Relaxed crystal structures

Ti4CuO2 (R-3m), relaxed in r2SCAN:
{"group": "R-3m", "cell": {"a": 2.94, "c": 34.252}, "sites": [["Cu", "3a", 0, 0, 0], ["Ti", "6c", 0, 0, 0.2741], ["Ti", "6c", 0, 0, 0.1338], ["O", "6c", 0, 0, 0.43]]}

Ti4CuO2 (P21/m), no spin, relaxed in r2SCAN:
{"group": "P2_1/m", "cell": {"a": 5.118, "b": 2.953, "c": 11.45, "beta": 98.83}, "sites": [["Cu", "2e", 0.2907, 0.25, 0.0014], ["Ti", "2e", 0.5278, 0.25, 0.818], ["Ti", "2e", 0.9704, 0.25, 0.1708], ["Ti", "2e", 0.3828, 0.25, 0.3998], ["Ti", "2e", 0.1167, 0.25, 0.5994], ["O", "2e", 0.6834, 0.25, 0.2891], ["O", "2e", 0.8282, 0.25, 0.7117]]}
